Relaxed structures: Fm-3m TaN(100) on F-43m BeS(100)

5 cells of TaN(100) on 4 of BeS(100), with [031] along [01-1]; the film is strained by −0.9% and −0.9% in the plane and +0.7% along its normal. The learned potential PET-MAD placed the film on the substrate, for up to three pairs of terminations. DFT then relaxed up to 6 Å on each side of the interface, with the rest of the substrate held and the rest of the film rigid, and the same atoms of each slab alone.

The interface (32 Be, 30 N, 32 S and 30 Ta atoms), relaxed in r2SCAN+rVV10:
124
Lattice="0 6.8798 0 -6.8798 0 0 0 0 44.8" pbc="T T F"
Be 0 0.002 6.813
Be -3.439 3.442 6.813
S -3.439 1.583 6.979
S -0.003 1.859 6.978
S 0 5.022 6.979
S -3.442 5.299 6.978
Be -5.161 1.719 8.23
Be -1.719 1.717 8.231
Be -5.159 5.156 8.231
Be -1.721 5.159 8.23
S -5.154 3.439 9.455
S -1.726 3.438 9.455
S -5.165 6.878 9.455
S -1.714 6.878 9.455
Be -3.439 0 10.664
Be 0 0 10.673
Be -3.44 3.44 10.673
Be 0 3.44 10.664
S -3.44 1.72 11.868
S 0 1.72 11.868
S -3.44 5.16 11.868
S 0 5.16 11.868
Be -5.16 1.72 13.084
Be -1.72 1.72 13.084
Be -5.16 5.16 13.084
Be -1.72 5.16 13.084
S -5.16 0 14.3
S -1.72 0 14.3
S -5.16 3.44 14.3
S -1.72 3.44 14.3
Be -3.44 0 15.516
Be 0 0 15.516
Be -3.44 3.44 15.516
Be 0 3.44 15.516
S -3.44 1.72 16.733
S 0 1.72 16.733
S -3.44 5.16 16.733
S 0 5.16 16.733
Be -5.16 1.72 17.949
Be -1.72 1.72 17.949
Be -5.16 5.16 17.949
Be -1.72 5.16 17.949
S -5.16 0 19.165
S -1.72 0 19.165
S -5.16 3.44 19.165
S -1.72 3.44 19.165
Be -6.871 3.444 20.381
Be -3.435 3.456 20.381
Be -3.448 6.862 20.38
Be -0.006 6.875 20.378
S -6.849 1.719 21.596
S -3.426 1.716 21.555
S -3.465 5.161 21.646
S -0.023 5.162 21.597
Be -1.72 1.582 22.764
Be -5.09 1.848 22.822
Be -1.734 5.028 22.857
Be -5.22 5.284 22.864
S -1.968 3.198 24.046
S -1.43 6.717 24.036
S -4.966 0.237 24.1
S -5.336 3.622 24.069
Be -0.135 2.64 24.559
Be -3.134 0.288 24.938
N -0.066 1.881 25.98
N -2.96 0.474 26.538
N -1.361 4.688 26.631
N -4.112 3.151 26.68
N -5.555 5.892 26.75
Ta -5.081 1.173 26.798
Ta -2.021 2.581 26.771
Ta -6.22 3.833 26.847
Ta -0.756 6.776 26.753
Ta -3.464 5.156 26.972
Ta -2.743 0.456 28.75
Ta -0.084 1.858 28.802
Ta -1.487 4.555 28.84
Ta -4.244 3.242 28.883
Ta -5.556 6.028 28.884
N -4.845 1.179 29.078
N -2.166 2.515 29.139
N -6.297 3.944 29.134
N -0.735 6.634 29.116
N -3.521 5.322 29.163
N -0.045 1.829 30.946
N -2.833 0.487 31.004
N -4.162 3.238 31.119
N -1.436 4.618 31.095
N -5.591 5.938 31.13
Ta -4.885 1.157 31.404
Ta -2.086 2.519 31.405
Ta -6.27 3.852 31.414
Ta -3.485 5.327 31.442
Ta -0.766 6.702 31.413
Ta -2.868 0.478 33.411
Ta -0.116 1.854 33.411
Ta -4.244 3.23 33.411
Ta -1.492 4.606 33.411
Ta -5.62 5.982 33.411
N -4.939 1.165 33.641
N -2.187 2.541 33.641
N -6.315 3.917 33.641
N -3.563 5.293 33.641
N -0.811 6.669 33.641
N -2.825 0.494 35.641
N -0.073 1.87 35.641
N -4.201 3.246 35.641
N -1.449 4.622 35.641
N -5.577 5.998 35.641
Ta -4.887 1.18 35.899
Ta -2.135 2.556 35.899
Ta -6.263 3.932 35.899
Ta -3.511 5.308 35.899
Ta -0.76 6.684 35.899
Ta -2.846 0.474 37.829
Ta -0.094 1.85 37.829
Ta -4.222 3.226 37.829
Ta -1.47 4.602 37.829
Ta -5.598 5.978 37.829
N -4.909 1.164 38.197
N -2.157 2.54 38.197
N -6.285 3.915 38.197
N -3.533 5.291 38.197
N -0.781 6.667 38.197

The strained slab of Fm-3m TaN(100) alone (30 N and 30 Ta atoms), relaxed in r2SCAN+rVV10:
60
Lattice="0 6.8798 0 -6.8798 0 0 0 0 25.6" pbc="T T F"
N -2.815 0.48 6.895
N -0.064 1.857 6.894
N -4.191 3.233 6.891
N -1.439 4.609 6.894
N -5.566 5.985 6.893
Ta -4.879 1.17 7.308
Ta -2.128 2.546 7.308
Ta -6.254 3.921 7.308
Ta -3.504 5.296 7.308
Ta -0.75 6.672 7.308
Ta -2.82 0.483 9.243
Ta -0.069 1.853 9.243
Ta -4.194 3.232 9.243
Ta -1.446 4.61 9.243
Ta -5.577 5.984 9.243
N -4.883 1.169 9.517
N -2.129 2.546 9.517
N -6.259 3.919 9.517
N -3.509 5.3 9.517
N -0.758 6.673 9.518
N -2.796 0.489 11.447
N -0.043 1.86 11.447
N -4.171 3.239 11.448
N -1.421 4.615 11.448
N -5.551 5.989 11.448
Ta -4.855 1.176 11.836
Ta -2.101 2.553 11.837
Ta -6.232 3.925 11.836
Ta -3.481 5.308 11.836
Ta -0.73 6.68 11.837
Ta -2.893 0.471 13.814
Ta -0.141 1.847 13.814
Ta -4.269 3.223 13.814
Ta -1.517 4.599 13.814
Ta -5.645 5.975 13.814
N -4.964 1.158 14.043
N -2.212 2.534 14.043
N -6.34 3.91 14.043
N -3.588 5.286 14.043
N -0.836 6.662 14.043
N -2.85 0.487 16.043
N -0.098 1.863 16.043
N -4.226 3.239 16.043
N -1.474 4.615 16.043
N -5.602 5.991 16.043
Ta -4.912 1.173 16.302
Ta -2.16 2.549 16.302
Ta -6.288 3.925 16.302
Ta -3.536 5.301 16.302
Ta -0.784 6.677 16.302
Ta -2.871 0.468 18.232
Ta -0.119 1.843 18.232
Ta -4.247 3.22 18.232
Ta -1.495 4.595 18.232
Ta -5.623 5.971 18.232
N -4.934 1.157 18.6
N -2.182 2.533 18.6
N -6.31 3.909 18.6
N -3.558 5.285 18.6
N -0.806 6.661 18.6

The interface (32 Be, 30 N, 32 S and 30 Ta atoms), relaxed in r2SCAN+rVV10:
124
Lattice="0 6.8798 0 -6.8798 0 0 0 0 48" pbc="T T F"
S -3.443 1.724 7.2
S -0.003 5.164 7.2
Be -4.734 1.718 8.624
Be -2.154 1.718 8.625
Be -5.594 5.158 8.625
Be -1.294 5.158 8.624
S -5.16 3.438 9.717
S -1.725 3.438 9.718
S -5.164 6.878 9.718
S -1.72 6.878 9.717
Be -0.003 0.022 10.944
Be -0.002 3.415 10.939
Be -3.442 3.462 10.944
Be -3.442 6.855 10.939
S -3.44 1.717 12.136
S 0 5.157 12.136
S 0 1.721 12.159
S -3.44 5.16 12.159
Be -5.16 1.72 13.356
Be -1.72 1.72 13.356
Be -5.16 5.16 13.356
Be -1.72 5.16 13.356
S -5.16 0 14.572
S -1.72 0 14.572
S -5.16 3.44 14.572
S -1.72 3.44 14.572
Be -3.44 0 15.789
Be 0 0 15.789
Be -3.44 3.44 15.789
Be 0 3.44 15.789
S -3.44 1.72 17.005
S 0 1.72 17.005
S -3.44 5.16 17.005
S 0 5.16 17.005
Be -5.16 1.72 18.221
Be -1.72 1.72 18.221
Be -5.16 5.16 18.221
Be -1.72 5.16 18.221
S -5.16 0 19.437
S -1.72 0 19.437
S -5.16 3.44 19.437
S -1.72 3.44 19.437
Be -3.44 0 20.653
Be 0 0 20.653
Be -3.44 3.44 20.653
Be 0 3.44 20.653
S -3.43 1.728 21.862
S -0.015 1.732 21.883
S -3.425 5.147 21.881
S -0.011 5.152 21.863
Be -5.148 1.742 23.056
Be -1.739 1.74 23.122
Be -5.171 5.138 23.055
Be -1.703 5.14 23.121
S -5.159 0 24.213
S -5.16 3.44 24.317
S -1.72 6.879 24.328
S -1.721 3.441 24.418
Be -6.829 0.319 25.338
Be -3.491 6.571 25.346
Be -6.836 3.008 25.45
Be -3.486 3.86 25.46
S -6.694 1.579 26.809
S -3.634 5.301 26.808
N -3.728 0.683 28.99
N -5.15 3.44 29.014
N -6.556 6.209 29.001
Ta -5.845 1.363 29.32
N -1.059 2.146 29.328
N -2.34 4.751 29.314
Ta -4.432 5.518 29.321
Ta -3.2 2.699 29.445
Ta -0.213 4.195 29.45
Ta -1.704 0.012 29.488
Ta -5.15 3.447 31.344
Ta -3.797 0.7 31.355
Ta -6.519 6.187 31.362
Ta -1.021 1.985 31.461
Ta -2.425 4.886 31.453
N -3.057 2.787 31.635
N -0.366 4.098 31.632
N -5.828 1.385 31.685
N -4.485 5.513 31.71
N -1.719 6.873 31.731
N -3.741 0.703 33.559
N -5.129 3.457 33.569
N -6.525 6.218 33.579
N -1.004 2.099 33.682
N -2.369 4.807 33.681
Ta -1.694 0.018 33.999
Ta -5.796 1.385 33.97
Ta -3.096 2.753 33.998
Ta -0.268 4.165 33.996
Ta -4.446 5.541 33.961
Ta -3.875 0.644 35.973
Ta -1.123 2.02 35.973
Ta -5.251 3.396 35.973
Ta -2.499 4.772 35.973
Ta -6.627 6.148 35.973
N -5.946 1.331 36.202
N -3.194 2.707 36.202
N -0.443 4.083 36.202
N -4.57 5.459 36.202
N -1.818 6.835 36.202
N -3.832 0.66 38.202
N -1.08 2.036 38.202
N -5.208 3.412 38.202
N -2.456 4.788 38.202
N -6.584 6.164 38.202
Ta -5.894 1.346 38.461
Ta -3.143 2.722 38.461
Ta -0.391 4.098 38.461
Ta -4.519 5.474 38.461
Ta -1.767 6.85 38.461
Ta -3.853 0.64 40.391
Ta -1.101 2.016 40.391
Ta -5.229 3.392 40.391
Ta -2.477 4.768 40.391
Ta -6.605 6.144 40.391
N -5.916 1.33 40.759
N -3.164 2.706 40.759
N -0.412 4.081 40.759
N -4.54 5.457 40.759
N -1.788 6.833 40.759
